Relaxed surfaces of NiCd (P4/mmm)

Miller indices refer to the conventional cell with roughly a = 2.9 Å, c = 3.4 Å. A slab's termination, or an adsorbate's site, needn't be the most stable one. Unless it was free, the lattice is the bulk crystal's, which may come from another functional.

A (101) slab (7 Cd and 7 Ni atoms), relaxed in r2SCAN with the first 6 atoms held:
14
Lattice="2.9338 0 0 0 4.4937 0 0 0 27.7136" pbc="T T F"
Ni 0 0.663 11.635
Cd 1.467 2.91 11.635
Cd 1.467 0.994 13.857
Ni 0 3.241 13.857
Ni 0 1.326 16.079
Cd 1.467 3.572 16.079
Cd 1.467 2.143 7.003
Ni 0 4.352 7.386
Ni 0 2.712 9.318
Cd 1.467 0.472 9.463
Cd 1.467 1.517 18.251
Ni 0 3.77 18.396
Ni 0 2.13 20.328
Cd 1.467 4.339 20.71

A (110) slab (8 Cd and 8 Ni atoms), relaxed in r2SCAN:
16
Lattice="3.4038 0 0 0 4.1491 0 0 0 28.9017" pbc="T T F"
Cd 1.702 2.075 7.007
Ni 0 0 7.437
Ni 0 2.075 9.128
Cd 1.702 0 9.33
Cd 1.702 2.075 11.31
Ni 0 0 11.38
Cd 1.702 0 13.424
Ni 0 2.075 13.398
Ni 0 0 15.504
Cd 1.702 2.075 15.478
Ni 0 2.075 17.522
Cd 1.702 0 17.591
Cd 1.702 2.075 19.572
Ni 0 0 19.774
Ni 0 2.075 21.465
Cd 1.702 0 21.895

A (201) slab (24 Cd and 24 Ni atoms), relaxed in r2SCAN with the first 20 atoms held:
48
Lattice="5.8677 0 0 2.9338 7.4129 0 0 0 29.8721" pbc="T T F"
Ni 2.934 6.609 11.905
Ni 5.868 6.609 11.905
Cd 1.467 1.34 12.579
Cd 4.401 1.34 12.579
Ni 2.934 3.483 13.252
Ni 5.868 3.483 13.252
Cd 4.401 5.627 13.926
Cd 7.335 5.627 13.926
Ni 2.934 0.358 14.599
Ni 5.868 0.358 14.599
Cd 1.467 2.501 15.273
Cd 4.401 2.501 15.273
Ni 2.934 4.645 15.946
Ni 5.868 4.645 15.946
Cd 4.401 6.788 16.62
Cd 7.335 6.788 16.62
Ni 2.934 1.519 17.294
Ni 5.868 1.519 17.294
Cd 1.467 3.662 17.967
Cd 4.401 3.662 17.967
Cd 4.401 6.576 7.208
Cd 7.335 6.584 7.208
Ni 2.927 1.214 8.108
Ni 5.874 1.214 8.108
Cd 1.467 3.392 8.293
Cd 4.401 3.386 8.297
Ni 2.933 5.449 9.178
Ni 5.868 5.449 9.178
Cd 1.467 0.137 9.966
Cd 4.401 0.142 9.964
Ni 2.931 2.343 10.437
Ni 5.87 2.343 10.437
Cd 4.401 4.44 11.193
Cd 7.335 4.441 11.193
Ni 2.931 5.679 18.701
Ni 5.871 5.679 18.701
Cd 1.467 0.427 19.306
Cd 4.401 0.347 19.524
Ni 2.973 2.542 19.719
Ni 5.828 2.542 19.719
Ni 3.141 6.23 21.044
Ni 5.661 6.23 21.044
Cd 7.335 4.191 21.094
Cd 4.401 3.883 21.423
Ni 2.69 1.248 21.588
Ni 6.112 1.248 21.588
Cd 7.335 7.146 22.855
Cd 4.401 7.002 23.199

A (100) slab (10 Cd and 10 Ni atoms), relaxed in r2SCAN with the first 10 atoms held:
20
Lattice="2.9338 0 0 0 6.8076 0 0 0 29.0491" pbc="T T F"
Cd 1.467 1.702 11.591
Cd 1.467 5.106 11.591
Ni 0 0 13.058
Ni 0 3.404 13.058
Cd 1.467 1.702 14.525
Cd 1.467 5.106 14.525
Ni 0 0 15.991
Ni 0 3.404 15.991
Cd 1.467 1.702 17.458
Cd 1.467 5.106 17.458
Ni 0 0 7.721
Cd 1.467 1.914 8.585
Cd 1.467 4.893 8.585
Ni 0 0 10.074
Ni 0 3.404 10.211
Ni 0 0 18.838
Ni 0 3.404 18.975
Cd 1.467 1.49 20.464
Cd 1.467 5.318 20.464
Ni 0 3.404 21.328

A (210) slab (48 Cd and 48 Ni atoms), relaxed in r2SCAN with the first 40 atoms held:
96
Lattice="6.8076 0 0 3.4038 13.1205 0 0 0 29.4685" pbc="T T F"
Ni 0 0 11.782
Ni 3.404 0 11.782
Ni 3.404 6.56 11.782
Ni 6.808 6.56 11.782
Cd 1.702 4.592 12.438
Cd 5.106 4.592 12.438
Cd 5.106 11.152 12.438
Cd 8.509 11.152 12.438
Ni 3.404 2.624 13.094
Ni 6.808 2.624 13.094
Ni 3.404 9.184 13.094
Ni 6.808 9.184 13.094
Cd 1.702 0.656 13.75
Cd 5.106 0.656 13.75
Cd 5.106 7.216 13.75
Cd 8.509 7.216 13.75
Ni 3.404 5.248 14.406
Ni 6.808 5.248 14.406
Ni 3.404 11.808 14.406
Ni 6.808 11.808 14.406
Cd 1.702 3.28 15.062
Cd 5.106 3.28 15.062
Cd 5.106 9.84 15.062
Cd 8.509 9.84 15.062
Ni 3.404 1.312 15.718
Ni 6.808 1.312 15.718
Ni 3.404 7.872 15.718
Ni 6.808 7.872 15.718
Cd 1.702 5.904 16.374
Cd 5.106 5.904 16.374
Cd 5.106 12.464 16.374
Cd 8.509 12.464 16.374
Ni 3.404 3.936 17.03
Ni 6.808 3.936 17.03
Ni 3.404 10.496 17.03
Ni 6.808 10.496 17.03
Cd 1.702 1.968 17.686
Cd 5.106 1.968 17.686
Cd 5.106 8.528 17.686
Cd 8.509 8.528 17.686
Cd 1.701 0.44 7.168
Cd 5.106 0.44 7.169
Cd 5.107 7.001 7.169
Cd 8.508 7.001 7.169
Ni 3.404 5.269 8.136
Ni 6.807 5.269 8.137
Ni 3.404 11.828 8.135
Ni 6.806 11.828 8.135
Cd 1.701 3.253 8.28
Cd 5.106 3.253 8.28
Cd 5.105 9.813 8.278
Cd 8.51 9.814 8.279
Ni 3.404 1.31 9.084
Ni 6.807 1.31 9.085
Ni 3.404 7.869 9.084
Ni 6.807 7.87 9.087
Cd 1.702 5.919 9.91
Cd 5.105 5.918 9.91
Cd 5.106 12.478 9.909
Cd 8.509 12.478 9.909
Ni 3.403 3.906 10.361
Ni 6.809 3.907 10.365
Ni 3.404 10.466 10.363
Ni 6.807 10.465 10.361
Cd 1.702 1.994 11.082
Cd 5.106 1.995 11.082
Cd 5.105 8.555 11.082
Cd 8.51 8.556 11.082
Ni 3.487 6.525 18.226
Ni 6.75 6.602 18.416
Ni 3.387 0.084 18.45
Ni 6.806 0.072 18.525
Cd 1.711 4.606 18.942
Cd 5.129 11.158 18.915
Cd 5.131 4.579 19.013
Cd 8.455 11.18 18.966
Ni 6.825 2.612 19.579
Ni 3.361 2.651 19.606
Ni 6.786 9.128 19.696
Ni 3.409 9.332 19.775
Cd 1.918 7.187 20.109
Cd 4.905 7.151 20.518
Cd 5.097 0.725 20.611
Cd 1.623 0.811 20.675
Ni 3.454 11.765 20.703
Ni 6.684 11.908 20.74
Ni 6.872 5.508 20.805
Ni 3.467 4.725 21.003
Ni 1.441 3.5 21.269
Cd 5.164 9.92 21.748
Ni 7.06 7.901 21.807
Cd 8.351 10.23 21.774
Ni 3.392 2.418 21.873
Cd 5.692 3.493 21.873
Ni 3.07 8.23 22.056
Cd 1.829 5.845 22.716
